Relaxed surfaces of Fe3GaAl (R-3m)

Miller indices refer to the conventional cell with roughly a = 5.0 Å, c = 18.6 Å. A slab's termination, or an adsorbate's site, needn't be the most stable one. Unless it was free, the lattice is the bulk crystal's, which may come from another functional.

A (0001) slab (4 Al, 12 Fe and 4 Ga atoms, net moment 26.7 μB), relaxed in r2SCAN with the first 6 atoms held:
20
Lattice="5.0085 0 0 -2.5042 4.3375 0 0 0 24.7928" pbc="T T F"
Fe 0 1.439 11.296
Fe -1.258 3.618 11.296
Fe 1.258 3.618 11.296
Al 2.504 1.446 11.436
Ga 0 0 13.405
Ga 0 2.892 13.357
Ga 0 0 7.12
Ga 2.504 1.446 7.098
Al 0 2.892 9.033
Fe 1.268 0.732 9.188
Fe 3.74 0.732 9.188
Fe 2.504 2.873 9.188
Al 2.504 1.446 15.214
Fe 0 1.459 15.474
Fe -1.241 3.608 15.474
Fe 1.241 3.608 15.474
Fe 2.504 0.024 17.487
Fe 1.273 2.157 17.487
Fe 3.735 2.157 17.487
Al 0 0 17.85

A (01-12) slab (6 Al, 18 Fe and 6 Ga atoms, net moment 41.6 μB), relaxed in r2SCAN:
30
Lattice="5.0085 0 0 0 6.9203 0 0 0 24.3361" pbc="T T F"
Al 0 1.746 6.802
Fe 2.504 1.751 6.975
Fe 1.307 3.766 7.524
Fe 3.702 3.766 7.524
Ga 2.504 5.994 7.756
Fe 1.226 0.915 8.834
Fe 3.783 0.915 8.834
Ga 0 5.538 8.831
Fe 0 2.992 9.475
Al 2.504 3.089 9.59
Al 2.504 0.006 10.8
Fe 0 0.126 10.859
Fe 1.221 2.173 11.496
Fe 3.788 2.173 11.496
Ga 0 4.484 11.544
Ga 2.504 3.919 12.792
Fe 1.284 6.23 12.84
Fe 3.725 6.23 12.84
Fe 2.504 1.357 13.477
Al 0 1.477 13.536
Al 0 5.315 14.746
Fe 2.504 5.411 14.861
Fe 1.279 0.568 15.502
Fe 3.73 0.568 15.502
Ga 2.504 2.866 15.505
Ga 0 2.409 16.58
Fe 1.198 4.638 16.812
Fe 3.811 4.638 16.812
Fe 0 6.652 17.361
Al 2.504 6.657 17.534

A (10-11) slab (6 Al, 18 Fe and 6 Ga atoms, net moment 42 μB), relaxed in r2SCAN:
30
Lattice="5.0085 0 0 -2.5042 6.4513 0 0 0 25.9493" pbc="T T F"
Al 0 3.345 6.88
Fe 2.504 3.6 7.085
Ga 2.504 5.961 8.199
Fe 1.255 1.672 8.318
Fe 3.754 1.672 8.318
Fe -1.242 3.949 9.066
Fe 1.242 3.949 9.066
Ga 0 6.168 9.416
Fe 2.504 2.089 10.434
Al 0 1.938 10.47
Fe 0 4.439 11.222
Al 2.504 4.557 11.21
Ga 2.504 0.354 12.232
Fe 1.241 2.548 12.588
Fe 3.767 2.548 12.588
Fe -1.241 4.876 13.361
Fe 1.241 4.876 13.361
Ga 0 0.618 13.718
Al 2.504 2.867 14.739
Fe 0 2.985 14.727
Fe 2.504 5.334 15.516
Al 0 5.486 15.479
Ga 0 1.255 16.533
Fe -1.242 3.474 16.884
Fe 1.242 3.474 16.884
Fe -1.255 5.752 17.631
Fe 1.255 5.752 17.631
Ga 2.504 1.462 17.75
Fe 2.504 3.823 18.864
Al 0 4.079 19.069

A (02-21) slab (10 Al, 30 Fe and 10 Ga atoms, net moment 71.2 μB), relaxed in r2SCAN:
50
Lattice="5.0085 0 0 -2.5042 12.6572 0 0 0 24.189" pbc="T T F"
Ga 0 11.826 7.421
Al 2.505 7.431 7.625
Al 2.503 3.525 7.75
Fe 1.227 1.312 7.754
Fe 3.781 1.312 7.753
Fe 0.001 7.59 7.791
Fe -0.002 3.384 7.931
Fe -1.207 9.643 7.893
Fe 1.207 9.643 7.893
Ga 2.504 11.8 8.369
Ga 0 5.561 9.377
Al 2.504 1.084 9.894
Fe 0 1.296 9.86
Fe -1.274 7.687 9.864
Fe 1.275 7.686 9.863
Fe 1.234 3.421 9.988
Fe 3.773 3.421 9.988
Fe 2.504 9.802 9.991
Al 0 10.039 10.05
Ga 2.505 5.544 10.66
Ga 2.504 11.931 11.417
Fe 1.284 1.377 12.029
Fe 3.725 1.377 12.029
Al 0.001 7.506 12.031
Fe 2.505 7.686 12.028
Fe 2.503 3.485 12.161
Al -0.001 3.665 12.158
Fe -1.284 9.794 12.16
Fe 1.284 9.793 12.16
Ga 0 11.897 12.772
Ga 2.504 5.627 13.529
Al 0 1.131 14.139
Fe 2.504 1.369 14.198
Fe -1.234 7.75 14.201
Fe 1.235 7.75 14.201
Fe 1.274 3.484 14.325
Fe 3.734 3.484 14.326
Fe 0 9.874 14.329
Al 2.504 10.087 14.295
Ga 0 5.609 14.812
Ga 0 12.028 15.82
Fe 1.207 1.527 16.296
Fe 3.802 1.527 16.296
Fe 0.002 7.787 16.258
Fe -0.001 3.58 16.398
Al 2.506 7.645 16.439
Fe -1.227 9.859 16.435
Fe 1.227 9.859 16.436
Al 2.504 3.74 16.564
Ga 2.504 12.001 16.768
